Relaxed crystal structures

Sr4Cd3Si5 (P-6m2), relaxed in r2SCAN:
{"group": "P-6m2", "cell": {"a": 4.442, "c": 18.237}, "sites": [["Sr", "2g", 0, 0, 0.1256], ["Sr", "2g", 0, 0, 0.3778], ["Cd", "1c", "1/3", "2/3", 0], ["Cd", "2i", "2/3", "1/3", 0.2534], ["Si", "1d", "1/3", "2/3", 0.5], ["Si", "1e", "2/3", "1/3", 0], ["Si", "1f", "2/3", "1/3", 0.5], ["Si", "2h", "1/3", "2/3", 0.2469]]}

CdZn7 (P-6m2), relaxed in r2SCAN:
{"group": "P-6m2", "cell": {"a": 5.263, "c": 5.285}, "sites": [["Cd", "1a", 0, 0, 0], ["Zn", "3j", 0.4999, 0.5001, 0], ["Zn", "1f", "2/3", "1/3", 0.5], ["Zn", "3k", 0.1682, 0.8318, 0.5]]}

CdZn9 (P-6m2), relaxed in r2SCAN:
{"group": "P-6m2", "cell": {"a": 2.725, "c": 23.507}, "sites": [["Cd", "1a", 0, 0, 0], ["Zn", "2h", "1/3", "2/3", 0.1212], ["Zn", "2g", 0, 0, 0.218], ["Zn", "2h", "1/3", "2/3", 0.3123], ["Zn", "2g", 0, 0, 0.4062], ["Zn", "1d", "1/3", "2/3", 0.5]]}

Ti2Cd7B2 (P-6m2), relaxed in r2SCAN:
{"group": "P-6m2", "cell": {"a": 3.053, "c": 23.745}, "sites": [["B", "1c", "1/3", "2/3", 0], ["B", "1e", "2/3", "1/3", 0], ["Ti", "2g", 0, 0, 0.0645], ["Cd", "2h", "1/3", "2/3", 0.1659], ["Cd", "2g", 0, 0, 0.2737], ["Cd", "2h", "1/3", "2/3", 0.3852], ["Cd", "1b", 0, 0, 0.5]]}

Ti2CdB2 (P-6m2), relaxed in r2SCAN:
{"group": "P-6m2", "cell": {"a": 3.031, "c": 8.068}, "sites": [["B", "1c", "1/3", "2/3", 0], ["B", "1e", "2/3", "1/3", 0], ["Ti", "2g", 0, 0, 0.1918], ["Cd", "1d", "1/3", "2/3", 0.5]]}

Ti3Cd5B4 (P-6m2), relaxed in r2SCAN:
{"group": "P-6m2", "cell": {"a": 3.068, "c": 21.043}, "sites": [["Ti", "1a", 0, 0, 0], ["B", "2h", "1/3", "2/3", 0.0766], ["B", "2i", "2/3", "1/3", 0.077], ["Ti", "2g", 0, 0, 0.1485], ["Cd", "2h", "1/3", "2/3", 0.2617], ["Cd", "2g", 0, 0, 0.3806], ["Cd", "1d", "1/3", "2/3", 0.5]]}

TiV2Cd5B4 (P-6m2), relaxed in r2SCAN:
{"group": "P-6m2", "cell": {"a": 3.037, "c": 20.792}, "sites": [["Ti", "1a", 0, 0, 0], ["B", "2h", "1/3", "2/3", 0.0779], ["B", "2i", "2/3", "1/3", 0.0782], ["V", "2g", 0, 0, 0.1441], ["Cd", "2h", "1/3", "2/3", 0.2545], ["Cd", "2g", 0, 0, 0.3771], ["Cd", "1d", "1/3", "2/3", 0.5]]}

Ti3Hg2Cd3B4 (P-6m2), relaxed in r2SCAN:
{"group": "P-6m2", "cell": {"a": 3.083, "c": 21.157}, "sites": [["Ti", "1a", 0, 0, 0], ["B", "2h", "1/3", "2/3", 0.076], ["B", "2i", "2/3", "1/3", 0.0764], ["Ti", "2g", 0, 0, 0.1472], ["Cd", "2h", "1/3", "2/3", 0.2593], ["Hg", "2g", 0, 0, 0.3787], ["Cd", "1d", "1/3", "2/3", 0.5]]}

Ti2Cd5Zn2B2 (P-6m2), relaxed in r2SCAN:
{"group": "P-6m2", "cell": {"a": 3.043, "c": 22.247}, "sites": [["B", "1c", "1/3", "2/3", 0], ["B", "1e", "2/3", "1/3", 0], ["Ti", "2g", 0, 0, 0.0694], ["Zn", "2h", "1/3", "2/3", 0.1657], ["Cd", "2g", 0, 0, 0.2673], ["Cd", "2h", "1/3", "2/3", 0.3832], ["Cd", "1b", 0, 0, 0.5]]}

Cd5Al3B4 (P-6m2), relaxed in r2SCAN:
{"group": "P-6m2", "cell": {"a": 2.977, "c": 23.428}, "sites": [["Al", "1a", 0, 0, 0], ["B", "2h", "1/3", "2/3", 0.0691], ["B", "2i", "2/3", "1/3", 0.0707], ["Al", "2g", 0, 0, 0.1427], ["Cd", "2h", "1/3", "2/3", 0.2503], ["Cd", "2g", 0, 0, 0.374], ["Cd", "1d", "1/3", "2/3", 0.5]]}

Mg3Cd5B4 (P-6m2), relaxed in r2SCAN:
{"group": "P-6m2", "cell": {"a": 3.136, "c": 21.447}, "sites": [["Mg", "1a", 0, 0, 0], ["B", "2h", "1/3", "2/3", 0.0809], ["B", "2i", "2/3", "1/3", 0.0804], ["Mg", "2g", 0, 0, 0.1558], ["Cd", "2h", "1/3", "2/3", 0.2709], ["Cd", "2g", 0, 0, 0.3859], ["Cd", "1d", "1/3", "2/3", 0.5]]}

Ti2Cd5Al2B2 (P-6m2), relaxed in r2SCAN:
{"group": "P-6m2", "cell": {"a": 3.001, "c": 23.727}, "sites": [["B", "1c", "1/3", "2/3", 0], ["B", "1e", "2/3", "1/3", 0], ["Ti", "2g", 0, 0, 0.0661], ["Al", "2h", "1/3", "2/3", 0.158], ["Cd", "2g", 0, 0, 0.2604], ["Cd", "2h", "1/3", "2/3", 0.3769], ["Cd", "1b", 0, 0, 0.5]]}

CdZn6Al (P-6m2), relaxed in r2SCAN:
{"group": "P-6m2", "cell": {"a": 5.38, "c": 5.001}, "sites": [["Cd", "1a", 0, 0, 0], ["Zn", "3j", 0.5, 0.5, 0], ["Al", "1f", "2/3", "1/3", 0.5], ["Zn", "3k", 0.1694, 0.8306, 0.5]]}
